Relaxed structures from a DFT study of Al substituting for Si at the Σ5 (210)[001] symmetric tilt grain boundary in fluorite NiSi2

They can include metastable forms and reference structures, such as a clean host or a free molecule. Learned potentials proposed many of the starting structures, and made any amorphous part.

A periodic cell (AlNi84Si167), relaxed in r2SCAN with the first 42 atoms held:
252
Lattice="10.7722 0 0 5.3861 12.0437 0 0 0 25.7388" pbc="T T T"
Si 12.147 4.046 0.102
Si 4.014 4.057 0.12
Ni 2.696 5.966 0.09
Si 9.455 10.068 0.102
Si 12.093 10.079 0.12
Ni 10.775 11.988 0.09
Si 9.263 4.115 0.163
Si 6.57 10.136 0.163
Si 6.797 3.93 0.279
Si 14.876 9.952 0.279
Ni 10.621 0.058 0.409
Ni 7.928 6.08 0.409
Si 1.195 1.73 1.262
Si 4.316 1.717 1.298
Si 9.155 1.817 1.287
Si 12.395 7.739 1.298
Si 6.462 7.84 1.287
Si 9.274 7.751 1.262
Ni 6.696 1.787 1.36
Ni 4.003 7.809 1.36
Ni 10.716 3.628 1.915
Ni 8.023 9.65 1.915
Ni 5.268 3.761 1.99
Ni 13.347 9.783 1.99
Si 3.988 5.501 23.761
Si 6.817 5.533 23.784
Si 9.336 5.643 23.813
Si 12.13 5.596 23.805
Si 12.068 11.523 23.761
Si 9.437 11.618 23.805
Si 14.896 11.555 23.784
Si 6.643 11.665 23.813
Ni 5.478 3.757 24.126
Ni 10.667 3.772 24.136
Ni 7.974 9.794 24.136
Ni 13.557 9.779 24.126
Si 9.615 1.795 24.716
Si 6.922 7.817 24.716
Si 6.573 1.77 24.83
Si 3.88 7.792 24.83
Si 2.765 2.062 25.245
Si 10.844 8.084 25.245
Si 12.139 5.443 2.308
Si 3.983 5.641 2.29
Si 9.444 11.467 2.306
Si 12.062 11.662 2.291
Si 6.721 5.472 2.423
Si 9.372 5.471 2.357
Si 6.678 11.494 2.358
Si 14.799 11.494 2.424
Ni 2.697 1.209 3.012
Ni 10.778 7.229 3.013
Ni 8.151 1.216 3.222
Ni 5.459 7.238 3.22
Si 6.714 2.992 3.597
Si 12.111 3.009 3.648
Si 9.419 9.028 3.646
Si 14.795 9.015 3.591
Si 4.006 3.028 3.691
Si 9.453 3.014 3.735
Si 6.759 9.037 3.736
Si 12.084 9.05 3.685
Ni 2.654 4.866 4.146
Ni 10.732 10.886 4.142
Ni 8.105 4.836 4.194
Ni 5.409 10.861 4.199
Si 1.384 0.586 4.835
Si 4.021 0.605 4.827
Si 9.464 6.605 4.836
Si 12.101 6.629 4.833
Si 6.725 0.574 4.874
Si 9.461 0.575 4.904
Si 4.033 6.601 4.873
Si 6.775 6.596 4.897
Ni 5.373 2.376 5.48
Ni 10.834 2.379 5.503
Ni 8.143 8.399 5.501
Ni 13.453 8.408 5.468
Si 4.026 4.213 5.986
Si 6.739 4.178 5.985
Si 9.449 4.197 6.009
Si 12.148 4.222 6.008
Si 6.764 10.222 6.005
Si 9.455 10.242 6.001
Si 12.101 10.232 5.986
Si 14.821 10.202 5.995
Ni 10.792 5.987 6.641
Ni 8.104 12.014 6.636
Ni 5.394 5.956 6.658
Ni 13.461 11.978 6.671
Si 9.436 1.728 7.244
Si 6.752 7.746 7.247
Si 4.056 7.777 7.247
Si 6.727 1.742 7.275
Si 1.377 1.752 7.269
Si 4.062 1.765 7.292
Si 9.46 7.771 7.274
Si 12.143 7.79 7.281
Ni 8.091 3.559 7.746
Ni 5.423 9.588 7.75
Ni 2.712 3.595 7.774
Ni 10.786 9.618 7.776
Si 9.445 5.346 8.424
Si 6.756 11.381 8.418
Si 9.429 11.398 8.439
Si 4.082 5.345 8.49
Si 6.733 5.319 8.461
Si 12.13 5.377 8.453
Si 14.809 11.329 8.461
Si 12.155 11.356 8.505
Ni 10.772 1.083 9.02
Ni 8.089 7.112 9.033
Ni 13.519 7.155 9.023
Ni 5.404 1.112 9.083
Si 9.435 2.899 9.533
Si 6.765 8.943 9.54
Si 1.335 2.949 9.554
Si 6.771 2.931 9.638
Si 4.039 2.974 9.642
Si 4.089 8.949 9.635
Si 9.402 8.995 9.555
Si 12.116 8.97 9.654
Ni 10.748 4.694 10.219
Ni 8.073 10.787 10.235
Ni 5.432 4.715 10.265
Ni 13.506 10.723 10.266
Si 6.717 0.409 10.944
Si 9.51 0.377 10.935
Si 1.254 0.493 10.908
Si 4.091 0.519 10.894
Si 4.029 6.456 10.92
Si 9.379 6.508 10.901
Al 12.151 6.548 10.884
Si 6.84 6.392 10.952
Ni 8.171 2.23 11.269
Ni 2.605 2.255 11.258
Ni 5.503 8.266 11.27
Ni 10.631 8.342 11.278
Si 9.225 4.205 11.839
Si 6.54 10.252 11.846
Si 12.272 4.234 11.961
Si 9.562 10.299 11.972
Si 5.302 3.956 12.37
Si 13.393 9.98 12.377
Ni 5.388 0.061 12.987
Si 9.575 1.912 13.034
Si 4.062 1.961 12.995
Si 6.7 1.977 12.973
Ni 13.471 6.08 13.028
Si 6.898 7.923 13.036
Si 4.005 7.998 12.965
Si 12.127 7.992 13
Si 1.29 2.094 13.15
Ni 8.232 5.945 13.237
Si 9.338 8.129 13.16
Ni 5.535 12.008 13.266
Si 9.699 4.201 14.15
Si 6.877 4.293 14.123
Si 14.963 10.325 14.126
Ni 12.147 4.222 14.236
Si 3.766 4.294 14.173
Si 7.012 10.232 14.151
Ni 9.453 10.269 14.24
Si 11.84 10.317 14.168
Ni 8.129 2.399 14.789
Ni 5.444 8.426 14.78
Ni 2.81 2.256 14.866
Ni 10.871 8.287 14.868
Si 4.093 0.384 15.174
Si 6.71 0.578 15.178
Si 9.474 0.552 15.228
Si 12.167 6.41 15.163
Si 4.016 6.604 15.168
Si 6.783 6.572 15.222
Si 1.355 0.548 15.296
Si 9.429 6.566 15.284
Ni 5.378 4.816 15.881
Ni 13.455 10.833 15.881
Ni 10.696 4.806 16.09
Ni 8.001 10.828 16.099
Si 1.36 3.029 16.467
Si 6.737 3.016 16.518
Si 4.046 9.035 16.512
Si 9.436 9.052 16.476
Si 4.071 2.995 16.563
Si 9.397 3.007 16.607
Si 6.703 9.027 16.607
Si 12.144 9.014 16.562
Ni 5.424 1.158 17.019
Ni 13.501 7.178 17.012
Ni 10.744 1.181 17.068
Ni 8.051 7.199 17.065
Si 4.053 5.416 17.698
Si 6.693 5.433 17.706
Si 12.124 5.443 17.741
Si 12.134 11.436 17.701
Si 9.43 11.466 17.747
Si 14.772 11.455 17.705
Si 9.387 5.444 17.772
Si 6.691 11.467 17.778
Ni 2.703 3.639 18.353
Ni 8.017 3.641 18.374
Ni 5.321 9.662 18.373
Ni 10.781 9.663 18.358
Si 1.336 1.837 18.864
Si 4.054 1.806 18.858
Si 6.704 1.799 18.873
Si 9.398 1.821 18.878
Si 4.008 7.82 18.869
Si 6.704 7.841 18.876
Si 12.134 7.828 18.855
Si 9.415 7.858 18.862
Ni 8.058 0.029 19.511
Ni 2.692 0.059 19.543
Ni 5.363 6.051 19.51
Ni 10.774 6.081 19.538
Si 6.7 4.266 20.139
Si 9.41 4.29 20.117
Si 12.117 4.271 20.145
Si 6.715 10.311 20.117
Si 9.424 10.293 20.148
Si 14.78 10.287 20.14
Si 4.018 4.253 20.16
Si 12.098 10.275 20.162
Ni 5.37 2.421 20.644
Ni 10.745 2.454 20.625
Ni 13.449 8.442 20.643
Ni 8.052 8.475 20.624
Si 6.725 0.644 21.309
Si 1.347 0.702 21.335
Si 9.401 0.662 21.297
Si 4.031 6.665 21.309
Si 6.706 6.684 21.297
Si 9.427 6.723 21.333
Si 4.004 0.675 21.369
Si 12.083 6.697 21.368
Ni 2.675 4.903 21.95
Ni 8.072 4.927 21.9
Ni 5.378 10.948 21.902
Ni 10.755 10.925 21.951
Si 6.743 3.058 22.426
Si 9.395 3.099 22.41
Si 6.703 9.12 22.41
Si 14.822 9.079 22.425
Si 4.04 3.051 22.511
Si 12.077 3.087 22.507
Si 9.384 9.108 22.507
Si 12.119 9.073 22.51
Ni 2.653 1.31 23.136
Ni 8.07 1.269 23.11
Ni 5.377 7.29 23.11
Ni 10.732 7.332 23.136

A periodic cell (AlNi84Si167), relaxed in r2SCAN with the first 42 atoms held:
252
Lattice="10.7722 0 0 5.3861 12.0437 0 0 0 25.7388" pbc="T T T"
Si 12.147 4.046 0.102
Si 4.014 4.057 0.12
Ni 2.696 5.966 0.09
Si 9.455 10.068 0.102
Si 12.093 10.079 0.12
Ni 10.775 11.988 0.09
Si 9.263 4.115 0.163
Si 6.57 10.136 0.163
Si 6.797 3.93 0.279
Si 14.876 9.952 0.279
Ni 10.621 0.058 0.409
Ni 7.928 6.08 0.409
Si 1.195 1.73 1.262
Si 4.316 1.717 1.298
Si 9.155 1.817 1.287
Si 12.395 7.739 1.298
Si 6.462 7.84 1.287
Si 9.274 7.751 1.262
Ni 6.696 1.787 1.36
Ni 4.003 7.809 1.36
Ni 10.716 3.628 1.915
Ni 8.023 9.65 1.915
Ni 5.268 3.761 1.99
Ni 13.347 9.783 1.99
Si 3.988 5.501 23.761
Si 6.817 5.533 23.784
Si 9.336 5.643 23.813
Si 12.13 5.596 23.805
Si 12.068 11.523 23.761
Si 9.437 11.618 23.805
Si 14.896 11.555 23.784
Si 6.643 11.665 23.813
Ni 5.478 3.757 24.126
Ni 10.667 3.772 24.136
Ni 7.974 9.794 24.136
Ni 13.557 9.779 24.126
Si 9.615 1.795 24.716
Si 6.922 7.817 24.716
Si 6.573 1.77 24.83
Si 3.88 7.792 24.83
Si 2.765 2.062 25.245
Si 10.844 8.084 25.245
Si 12.14 5.443 2.304
Si 3.983 5.64 2.288
Si 9.445 11.465 2.306
Si 12.06 11.661 2.289
Si 6.719 5.472 2.424
Si 9.37 5.471 2.359
Si 6.677 11.492 2.36
Si 14.798 11.494 2.424
Ni 2.7 1.207 3.014
Ni 10.779 7.229 3.013
Ni 8.146 1.215 3.219
Ni 5.457 7.237 3.22
Si 6.712 2.992 3.599
Si 12.111 3.005 3.644
Si 9.418 9.029 3.643
Si 14.793 9.012 3.596
Si 4.01 3.025 3.692
Si 9.446 3.014 3.731
Si 6.756 9.037 3.731
Si 12.088 9.049 3.691
Ni 2.657 4.863 4.138
Ni 10.733 10.886 4.146
Ni 8.098 4.838 4.199
Ni 5.406 10.857 4.199
Si 1.381 0.579 4.834
Si 4.02 0.603 4.833
Si 9.46 6.606 4.832
Si 12.107 6.626 4.826
Si 6.726 0.576 4.876
Si 9.456 0.571 4.899
Si 4.033 6.598 4.874
Si 6.765 6.596 4.904
Ni 5.375 2.379 5.487
Ni 10.825 2.369 5.489
Ni 8.136 8.401 5.49
Ni 13.457 8.401 5.483
Si 4.021 4.211 5.984
Si 6.74 4.183 6.004
Si 9.45 4.193 6.003
Si 12.14 4.213 5.983
Si 6.754 10.213 6.01
Si 9.452 10.237 6
Si 12.106 10.235 5.985
Si 14.822 10.201 5.999
Ni 10.797 5.983 6.628
Ni 8.095 12.005 6.64
Ni 5.381 5.957 6.669
Ni 13.467 11.981 6.669
Si 9.441 1.729 7.246
Si 6.749 7.746 7.247
Si 9.463 7.776 7.248
Si 1.363 1.741 7.26
Si 6.733 1.745 7.277
Si 4.053 1.758 7.286
Si 4.045 7.767 7.278
Si 12.138 7.783 7.285
Ni 2.685 3.584 7.75
Ni 8.11 3.562 7.755
Ni 5.414 9.582 7.763
Ni 10.791 9.614 7.768
Si 9.459 5.351 8.415
Si 12.13 5.371 8.429
Si 6.757 11.367 8.434
Si 9.427 11.383 8.438
Si 4.051 5.331 8.479
Si 6.726 5.316 8.484
Si 14.811 11.338 8.465
Si 12.154 11.36 8.494
Ni 10.78 1.091 9.029
Ni 8.11 7.117 8.995
Ni 5.397 1.096 9.072
Ni 13.478 7.139 9.073
Si 9.457 2.927 9.544
Si 4.002 2.932 9.615
Si 6.761 2.926 9.623
Si 1.336 2.957 9.553
Si 6.764 8.905 9.562
Si 4.078 8.953 9.643
Si 9.418 8.981 9.554
Si 12.127 8.996 9.637
Ni 5.358 4.649 10.218
Ni 10.797 4.747 10.236
Ni 8.086 10.761 10.244
Ni 13.504 10.742 10.267
Si 9.411 6.532 10.818
Si 6.721 0.436 10.934
Si 9.504 0.397 10.933
Si 1.253 0.474 10.913
Si 4.088 0.509 10.893
Si 4.058 6.443 10.92
Si 12.181 6.543 10.892
Al 6.842 6.304 11.021
Ni 2.59 2.24 11.258
Ni 8.179 2.268 11.265
Ni 5.462 8.29 11.289
Ni 10.698 8.3 11.261
Si 9.166 4.296 11.829
Si 6.519 10.25 11.845
Si 12.29 4.242 11.95
Si 9.582 10.269 11.964
Si 5.31 3.965 12.351
Si 13.39 9.987 12.378
Ni 13.467 6.073 12.944
Ni 5.388 0.062 12.965
Si 9.585 1.92 13.028
Si 4.065 1.967 12.985
Si 6.701 1.988 12.969
Si 4.002 7.999 12.982
Si 12.154 7.988 12.995
Si 1.278 2.09 13.149
Si 6.876 7.933 13.057
Si 9.381 8.113 13.157
Ni 5.537 11.992 13.3
Ni 8.215 5.998 13.36
Si 9.711 4.214 14.13
Si 6.87 4.301 14.13
Si 7.025 10.209 14.144
Si 14.957 10.32 14.137
Ni 12.151 4.236 14.215
Si 3.769 4.309 14.155
Ni 9.471 10.257 14.232
Si 11.847 10.333 14.172
Ni 8.136 2.404 14.78
Ni 5.427 8.427 14.803
Ni 2.813 2.268 14.856
Ni 10.903 8.287 14.867
Si 4.097 0.386 15.157
Si 6.714 0.589 15.172
Si 9.482 0.557 15.225
Si 12.18 6.401 15.158
Si 4.019 6.599 15.179
Si 1.363 0.553 15.296
Si 6.78 6.585 15.251
Si 9.451 6.579 15.318
Ni 5.376 4.817 15.883
Ni 13.456 10.849 15.888
Ni 10.709 4.802 16.088
Ni 8.008 10.826 16.085
Si 1.369 3.028 16.465
Si 6.74 3.019 16.512
Si 14.812 9.047 16.525
Si 9.447 9.052 16.468
Si 4.07 2.998 16.56
Si 9.402 3.009 16.599
Si 6.707 9.031 16.612
Si 12.156 9.024 16.568
Ni 5.423 1.16 17.01
Ni 13.503 7.18 17.016
Ni 10.752 1.185 17.069
Ni 8.061 7.211 17.082
Si 4.056 5.416 17.703
Si 6.698 5.439 17.703
Si 12.128 5.442 17.745
Si 12.134 11.443 17.703
Si 9.433 11.466 17.741
Si 14.777 11.463 17.705
Si 9.394 5.445 17.769
Si 6.698 11.467 17.77
Ni 2.705 3.639 18.356
Ni 8.019 3.645 18.367
Ni 5.325 9.668 18.376
Ni 10.784 9.665 18.357
Si 1.339 1.839 18.865
Si 4.057 1.806 18.853
Si 6.705 1.802 18.867
Si 9.402 1.825 18.875
Si 4.012 7.823 18.871
Si 6.708 7.848 18.884
Si 12.134 7.828 18.856
Si 9.42 7.863 18.872
Ni 8.06 0.034 19.51
Ni 2.696 0.06 19.538
Ni 5.368 6.054 19.508
Ni 10.775 6.08 19.539
Si 6.704 4.268 20.137
Si 9.411 4.29 20.116
Si 12.119 4.271 20.145
Si 6.719 10.313 20.119
Si 9.426 10.294 20.146
Si 14.781 10.292 20.141
Si 4.021 4.255 20.16
Si 12.101 10.279 20.161
Ni 5.373 2.422 20.641
Ni 10.746 2.455 20.626
Ni 13.45 8.444 20.642
Ni 8.055 8.478 20.631
Si 6.727 0.646 21.309
Si 1.349 0.702 21.332
Si 9.402 0.664 21.298
Si 4.033 6.667 21.308
Si 6.709 6.685 21.297
Si 9.428 6.724 21.334
Si 4.006 0.677 21.367
Si 12.085 6.698 21.369
Ni 2.677 4.904 21.949
Ni 8.073 4.927 21.9
Ni 10.756 10.927 21.949
Ni 5.379 10.95 21.901
Si 6.744 3.058 22.425
Si 9.396 3.099 22.41
Si 6.702 9.122 22.411
Si 14.823 9.08 22.426
Si 4.041 3.051 22.509
Si 12.078 3.088 22.507
Si 9.386 9.11 22.509
Si 12.12 9.074 22.51
Ni 2.654 1.31 23.135
Ni 8.07 1.27 23.111
Ni 5.377 7.291 23.11
Ni 10.733 7.332 23.135

A periodic cell (AlNi84Si167), relaxed in r2SCAN with the first 42 atoms held:
252
Lattice="10.7722 0 0 5.3861 12.0437 0 0 0 25.7388" pbc="T T T"
Si 12.147 4.046 0.102
Si 4.014 4.057 0.12
Ni 2.696 5.966 0.09
Si 9.455 10.068 0.102
Si 12.093 10.079 0.12
Ni 10.775 11.988 0.09
Si 9.263 4.115 0.163
Si 6.57 10.136 0.163
Si 6.797 3.93 0.279
Si 14.876 9.952 0.279
Ni 10.621 0.058 0.409
Ni 7.928 6.08 0.409
Si 1.195 1.73 1.262
Si 4.316 1.717 1.298
Si 9.155 1.817 1.287
Si 12.395 7.739 1.298
Si 6.462 7.84 1.287
Si 9.274 7.751 1.262
Ni 6.696 1.787 1.36
Ni 4.003 7.809 1.36
Ni 10.716 3.628 1.915
Ni 8.023 9.65 1.915
Ni 5.268 3.761 1.99
Ni 13.347 9.783 1.99
Si 3.988 5.501 23.761
Si 6.817 5.533 23.784
Si 9.336 5.643 23.813
Si 12.13 5.596 23.805
Si 12.068 11.523 23.761
Si 9.437 11.618 23.805
Si 14.896 11.555 23.784
Si 6.643 11.665 23.813
Ni 5.478 3.757 24.126
Ni 10.667 3.772 24.136
Ni 7.974 9.794 24.136
Ni 13.557 9.779 24.126
Si 9.615 1.795 24.716
Si 6.922 7.817 24.716
Si 6.573 1.77 24.83
Si 3.88 7.792 24.83
Si 2.765 2.062 25.245
Si 10.844 8.084 25.245
Si 12.136 5.444 2.305
Si 3.981 5.64 2.289
Si 9.444 11.466 2.307
Si 12.062 11.663 2.289
Si 6.719 5.473 2.424
Si 9.37 5.471 2.36
Si 6.677 11.493 2.36
Si 14.798 11.496 2.422
Ni 2.698 1.208 3.014
Ni 10.777 7.229 3.014
Ni 8.15 1.218 3.22
Ni 5.455 7.239 3.22
Si 6.713 2.993 3.597
Si 12.108 3.007 3.647
Si 9.419 9.031 3.641
Si 14.791 9.014 3.597
Si 4.006 3.028 3.69
Si 9.449 3.018 3.736
Si 6.754 9.04 3.73
Si 12.085 9.049 3.69
Ni 2.65 4.865 4.141
Ni 10.734 10.887 4.143
Ni 8.1 4.839 4.2
Ni 5.404 10.861 4.2
Si 1.381 0.585 4.836
Si 4.021 0.604 4.831
Si 9.459 6.608 4.837
Si 12.097 6.627 4.832
Si 6.724 0.579 4.873
Si 9.457 0.577 4.903
Si 4.026 6.601 4.87
Si 6.768 6.599 4.899
Ni 5.374 2.379 5.482
Ni 10.829 2.378 5.5
Ni 8.139 8.406 5.486
Ni 13.449 8.403 5.483
Si 4.022 4.213 5.978
Si 6.738 4.182 5.995
Si 9.447 4.2 6.015
Si 12.142 4.221 5.999
Si 6.754 10.218 6.008
Si 9.454 10.24 6
Si 12.099 10.237 5.986
Si 14.81 10.209 5.993
Ni 10.787 5.988 6.641
Ni 8.098 12.008 6.639
Ni 5.379 5.96 6.66
Ni 13.455 11.987 6.669
Si 9.439 1.73 7.247
Si 6.733 7.764 7.226
Si 1.377 1.751 7.264
Si 4.061 1.76 7.289
Si 6.728 1.751 7.279
Si 4.037 7.769 7.271
Si 9.448 7.778 7.262
Si 12.13 7.784 7.288
Ni 2.711 3.591 7.759
Ni 8.101 3.565 7.758
Ni 5.399 9.592 7.753
Ni 10.782 9.617 7.775
Si 9.442 5.364 8.447
Si 12.125 5.366 8.437
Si 6.758 11.373 8.427
Si 9.428 11.39 8.444
Si 4.065 5.341 8.486
Si 6.724 5.319 8.456
Si 14.809 11.348 8.459
Si 12.151 11.367 8.498
Ni 10.787 1.09 9.023
Ni 8.056 7.134 8.99
Ni 5.399 1.114 9.083
Ni 13.48 7.134 9.073
Si 9.456 2.914 9.537
Si 1.35 2.952 9.548
Si 6.753 8.945 9.54
Si 6.771 2.937 9.64
Si 4.031 2.965 9.635
Si 4.073 8.957 9.634
Si 9.417 8.963 9.577
Si 12.14 9.002 9.62
Ni 10.799 4.716 10.23
Ni 8.086 10.767 10.244
Ni 5.406 4.708 10.253
Ni 13.513 10.743 10.262
Si 6.721 0.421 10.941
Si 9.523 0.382 10.936
Si 1.265 0.484 10.91
Si 4.092 0.515 10.898
Si 4.022 6.447 10.929
Si 6.787 6.42 10.888
Si 12.14 6.549 10.882
Al 9.363 6.552 10.941
Ni 8.182 2.237 11.265
Ni 2.606 2.251 11.259
Ni 5.476 8.276 11.27
Ni 10.758 8.374 11.271
Si 9.253 4.195 11.846
Si 6.531 10.247 11.846
Si 12.273 4.237 11.955
Si 9.609 10.29 11.958
Si 5.315 3.966 12.369
Si 13.384 9.99 12.375
Ni 13.458 6.064 12.937
Ni 5.389 0.071 12.994
Si 9.58 1.927 13.034
Si 4.07 1.972 12.992
Si 6.71 1.982 12.972
Si 6.899 7.915 13.024
Si 3.999 8 12.972
Si 12.17 7.984 13.008
Si 9.387 8.104 13.142
Si 1.296 2.086 13.151
Ni 8.256 5.956 13.284
Ni 5.53 12.012 13.271
Si 6.884 4.296 14.128
Si 7.003 10.218 14.147
Si 14.966 10.328 14.128
Si 9.692 4.2 14.169
Ni 12.153 4.232 14.227
Si 3.765 4.306 14.165
Ni 9.46 10.243 14.221
Si 11.848 10.327 14.173
Ni 8.134 2.395 14.792
Ni 5.437 8.42 14.779
Ni 2.816 2.262 14.863
Ni 10.902 8.283 14.868
Si 4.098 0.378 15.159
Si 6.716 0.579 15.18
Si 9.481 0.555 15.234
Si 12.18 6.397 15.164
Si 4.021 6.6 15.178
Si 6.792 6.574 15.222
Si 1.363 0.547 15.291
Si 9.446 6.575 15.298
Ni 5.382 4.815 15.881
Ni 13.463 10.838 15.888
Ni 10.706 4.803 16.096
Ni 8.009 10.821 16.083
Si 1.37 3.028 16.47
Si 6.738 3.014 16.517
Si 4.049 9.037 16.516
Si 9.448 9.048 16.468
Si 4.075 2.994 16.563
Si 9.404 3.004 16.608
Si 6.705 9.024 16.602
Si 12.157 9.018 16.569
Ni 5.423 1.153 17.015
Ni 13.506 7.176 17.016
Ni 10.757 1.181 17.069
Ni 8.058 7.202 17.067
Si 4.061 5.415 17.701
Si 6.699 5.434 17.704
Si 12.129 5.441 17.748
Si 12.138 11.438 17.703
Si 9.432 11.461 17.741
Si 14.78 11.457 17.707
Si 9.391 5.444 17.773
Si 6.701 11.463 17.77
Ni 2.709 3.639 18.357
Ni 8.019 3.639 18.37
Ni 5.328 9.662 18.371
Ni 10.785 9.662 18.357
Si 1.342 1.836 18.865
Si 4.057 1.803 18.856
Si 6.705 1.797 18.87
Si 9.404 1.82 18.878
Si 4.014 7.82 18.87
Si 6.71 7.842 18.876
Si 12.136 7.826 18.856
Si 9.418 7.859 18.864
Ni 8.062 0.03 19.511
Ni 2.697 0.056 19.539
Ni 5.369 6.051 19.51
Ni 10.775 6.08 19.541
Si 6.705 4.265 20.139
Si 9.412 4.289 20.117
Si 12.121 4.27 20.146
Si 6.719 10.31 20.117
Si 9.427 10.292 20.146
Si 14.784 10.287 20.138
Si 4.023 4.253 20.162
Si 12.101 10.275 20.162
Ni 5.373 2.42 20.643
Ni 10.748 2.454 20.626
Ni 13.452 8.442 20.642
Ni 8.054 8.475 20.626
Si 6.727 0.643 21.309
Si 1.35 0.7 21.333
Si 9.403 0.662 21.298
Si 4.035 6.665 21.308
Si 6.71 6.684 21.298
Si 9.428 6.723 21.334
Si 4.006 0.675 21.368
Si 12.085 6.698 21.369
Ni 2.677 4.904 21.949
Ni 8.073 4.926 21.901
Ni 5.38 10.948 21.901
Ni 10.757 10.925 21.95
Si 6.744 3.057 22.426
Si 9.397 3.098 22.41
Si 6.704 9.12 22.41
Si 14.823 9.079 22.426
Si 4.041 3.05 22.509
Si 12.079 3.087 22.508
Si 9.386 9.109 22.508
Si 12.12 9.072 22.51
Ni 2.654 1.31 23.135
Ni 8.071 1.269 23.111
Ni 5.377 7.29 23.111
Ni 10.733 7.332 23.136
